Relaxed structures from a DFT study of these cases:
- an inhibitor layer of butanoic acid (bound by nPrCOOH → C4H7O2* + ½ H2) on bare TiN(100)
- a full inhibitor layer of butanoic acid (bound by nPrCOOH → C4H7O2* + ½ H2) on bare TiN(100)

They can include metastable forms and reference structures, such as a clean host or a free molecule. Learned potentials proposed many of the starting structures, and made any amorphous part.

A slab (C36H63N80O18Ti80), relaxed in r2SCAN+rVV10 with the first 80 atoms held:
277
Lattice="13.3585 0 0 0 13.3585 0 0 0 25" pbc="T T F"
N 0 0 6
N 6.679 0 6
Ti 4.676 0.668 6
Ti 11.355 0.668 6
N 2.672 1.336 6
N 9.351 1.336 6
Ti 0.668 2.004 6
Ti 7.347 2.004 6
N 5.343 2.672 6
N 12.023 2.672 6
Ti 3.34 3.34 6
Ti 10.019 3.34 6
N 1.336 4.008 6
N 8.015 4.008 6
Ti 6.011 4.676 6
Ti 12.691 4.676 6
N 4.008 5.343 6
N 10.687 5.343 6
Ti 2.004 6.011 6
Ti 8.683 6.011 6
N 0 6.679 6
N 6.679 6.679 6
Ti 4.676 7.347 6
Ti 11.355 7.347 6
N 2.672 8.015 6
N 9.351 8.015 6
Ti 0.668 8.683 6
Ti 7.347 8.683 6
N 5.343 9.351 6
N 12.023 9.351 6
Ti 3.34 10.019 6
Ti 10.019 10.019 6
N 1.336 10.687 6
N 8.015 10.687 6
Ti 6.011 11.355 6
Ti 12.691 11.355 6
N 4.008 12.023 6
N 10.687 12.023 6
Ti 2.004 12.691 6
Ti 8.683 12.691 6
Ti 0 0 8.112
Ti 6.679 0 8.112
N 4.676 0.668 8.112
N 11.355 0.668 8.112
Ti 2.672 1.336 8.112
Ti 9.351 1.336 8.112
N 0.668 2.004 8.112
N 7.347 2.004 8.112
Ti 5.343 2.672 8.112
Ti 12.023 2.672 8.112
N 3.34 3.34 8.112
N 10.019 3.34 8.112
Ti 1.336 4.008 8.112
Ti 8.015 4.008 8.112
N 6.011 4.676 8.112
N 12.691 4.676 8.112
Ti 4.008 5.343 8.112
Ti 10.687 5.343 8.112
N 2.004 6.011 8.112
N 8.683 6.011 8.112
Ti 0 6.679 8.112
Ti 6.679 6.679 8.112
N 4.676 7.347 8.112
N 11.355 7.347 8.112
Ti 2.672 8.015 8.112
Ti 9.351 8.015 8.112
N 0.668 8.683 8.112
N 7.347 8.683 8.112
Ti 5.343 9.351 8.112
Ti 12.023 9.351 8.112
N 3.34 10.019 8.112
N 10.019 10.019 8.112
Ti 1.336 10.687 8.112
Ti 8.015 10.687 8.112
N 6.011 11.355 8.112
N 12.691 11.355 8.112
Ti 4.008 12.023 8.112
Ti 10.687 12.023 8.112
N 2.004 12.691 8.112
N 8.683 12.691 8.112
Ti 4.684 0.685 10.217
Ti 11.365 0.673 10.231
Ti 0.669 2.004 10.236
Ti 7.339 1.997 10.223
Ti 3.334 3.334 10.224
Ti 10.017 3.34 10.221
Ti 6.01 4.669 10.242
Ti 12.7 4.686 10.228
Ti 2.01 6.025 10.231
Ti 8.684 6.006 10.233
Ti 4.688 7.339 10.227
Ti 11.347 7.348 10.226
Ti 0.66 8.668 10.217
Ti 7.342 8.679 10.231
N 5.348 9.346 10.25
Ti 3.353 9.99 10.201
Ti 10.012 10.016 10.237
N 1.334 10.691 10.227
Ti 6.034 11.345 10.213
Ti 12.665 11.361 10.216
N 4.004 12.023 10.226
Ti 1.98 12.724 10.219
Ti 8.693 12.695 10.226
N 13.351 0.004 10.263
N 2.671 1.34 10.258
N 9.35 1.337 10.256
N 5.342 2.676 10.257
N 12.027 2.678 10.256
N 1.338 4.012 10.26
N 8.011 4.003 10.26
N 4.009 5.341 10.26
N 10.689 5.342 10.262
N -0.001 6.682 10.258
N 6.684 6.673 10.268
N 2.676 8.012 10.252
N 9.347 8.014 10.262
N 12.018 9.352 10.254
N 8.021 10.686 10.256
N 10.682 12.025 10.257
N 6.681 13.352 10.257
Ti 1.335 10.693 12.196
Ti 3.995 12.024 12.194
N 4.682 0.627 12.284
N 11.346 0.7 12.306
N 7.315 1.978 12.293
N 3.337 3.336 12.255
N 10.021 3.34 12.25
N 12.723 4.699 12.284
N 8.7 5.976 12.298
N 1.995 6.054 12.301
N 4.691 7.33 12.312
N 11.334 7.339 12.29
N 0.695 8.71 12.291
N 7.333 8.704 12.302
N 3.324 10.051 12.276
N 5.976 11.341 12.275
N 12.705 11.331 12.287
N 8.699 12.706 12.306
Ti 13.357 -0.001 12.393
Ti 2.662 1.329 12.376
Ti 9.344 1.344 12.363
N 0.673 2.006 12.364
Ti 5.329 2.65 12.371
Ti 12.03 2.67 12.36
Ti 1.343 4.026 12.371
Ti 8.001 3.993 12.374
N 6.01 4.665 12.373
Ti 4.014 5.342 12.368
Ti 10.694 5.326 12.374
Ti 0.011 6.719 12.374
Ti 6.689 6.676 12.391
Ti 2.689 8.029 12.362
Ti 9.345 8.02 12.381
Ti 5.333 9.348 12.354
Ti 12.018 9.354 12.361
N 10.016 10.019 12.362
Ti 8.017 10.692 12.367
Ti 10.692 12.032 12.369
N 2.004 12.681 12.359
Ti 6.68 13.332 12.371
O 3.035 1.391 14.39
O 9.175 1.67 14.376
O 5.035 2.413 14.398
O 11.956 3.012 14.367
O 8.182 3.686 14.391
O 1.637 4.232 14.392
O 10.965 5.026 14.417
O 3.661 5.211 14.374
O 7.08 6.8 14.41
O 13.158 7.045 14.41
O 9.092 7.799 14.384
O 2.955 8.305 14.409
O 12.17 9.066 14.384
O 4.966 9.319 14.393
O 7.795 10.97 14.372
O 11.009 12.169 14.377
O 6.707 12.936 14.42
O 13.054 13.099 14.419
C 11.649 4.095 14.94
C 4.097 1.784 14.96
C 8.726 2.696 14.962
C 2.632 4.777 14.959
C 8.154 7.169 14.961
C 12.569 8.017 14.97
C 3.886 8.967 14.952
C 7.148 11.876 14.963
C 12.06 12.538 14.97
H 1.953 10.665 15.644
H 3.485 11.516 15.565
H 12.946 5.085 16.209
C 2.888 10.84 16.19
C 12.184 4.306 16.333
C 3.635 9.505 16.337
C 4.235 1.44 16.421
H 0.269 2.731 16.372
H 9.272 6.14 16.374
C 8.394 6.8 16.402
H 6.84 9.527 16.408
H 10.764 10.638 16.392
C 6.855 11.666 16.429
C 12.159 12.248 16.446
H 4.096 0.355 16.492
H 6.359 1.406 16.463
C 8.888 2.78 16.458
C 2.57 4.91 16.457
H 6.928 5.261 16.47
C 12.352 7.93 16.456
H 10.218 1.113 16.582
H 9.611 3.584 16.638
H 3.917 6.558 16.632
H 13.072 11.655 16.58
H 5.772 11.791 16.556
H 1.657 5.471 16.685
H 11.956 6.937 16.675
H 4.677 5.007 16.805
H 1.091 7.557 16.75
H 11.606 8.668 16.753
H 4.586 9.661 16.848
H 8.394 10.222 16.786
H 7.948 3.143 16.88
H 2.4 3.909 16.868
H 8.718 7.701 16.934
H 3.026 8.803 16.91
H 10.068 12.143 16.924
H 8.568 0.734 16.983
H 3.376 1.869 16.95
C 5.551 1.854 17.049
H 12.057 2.26 16.964
H 5.672 2.937 16.957
C 12.788 3.073 16.983
H 11.399 4.752 16.954
C 7.323 10.328 16.977
C 10.957 11.514 17.017
H 7.304 12.497 16.984
H 12.353 13.193 16.967
C 9.345 1.492 17.118
C 3.784 5.57 17.081
C 7.227 6.113 17.085
H 6.366 6.788 17.1
H 0.598 9.196 17.119
C 0.299 8.147 17.223
H 2.034 12.426 17.387
C 2.591 11.498 17.528
H 3.513 11.735 18.065
H 1.998 10.841 18.169
C 13.226 3.344 18.416
C 5.645 1.431 18.508
H 0.634 4.121 18.46
H 8.449 5.015 18.503
C 7.57 5.665 18.499
C 7.033 10.189 18.465
C 11.173 11.109 18.468
H 5.543 0.346 18.611
C 9.657 1.673 18.595
C 3.665 5.68 18.593
H 12.058 10.476 18.569
H 10.484 2.372 18.737
C 0.168 7.78 18.694
H 5.964 10.288 18.676
H 13.325 6.712 18.81
H 7.354 9.217 18.845
H 6.602 1.716 18.947
H 0.278 2.446 18.883
H 2.764 6.229 18.88
H 10.318 10.552 18.859
H 12.389 3.683 19.033
H 6.747 5.11 18.954
H 4.523 6.2 19.025
H 7.551 10.961 19.041
H 9.938 0.726 19.062
H 4.856 1.894 19.106
H 8.798 2.071 19.142
H 3.606 4.692 19.058
H 7.792 6.518 19.147
H 11.325 11.982 19.109
H 1.079 8.012 19.249
H 12.702 8.321 19.165
